Relaxed structures from a DFT study of VCl3 (R-3)

They can include metastable forms and reference structures, such as a clean host or a free molecule. Learned potentials proposed many of the starting structures, and made any amorphous part.

A crystal (VCl3, net moment 4 μB), relaxed in rev-vdW-DF2:
{"group": "R-3", "cell": {"a": 5.958, "c": 17.353}, "sites": [["Cl", "18f", 0.0002, 0.3477, 0.9217], ["V", "6c", 0, 0, 0.3333]]}
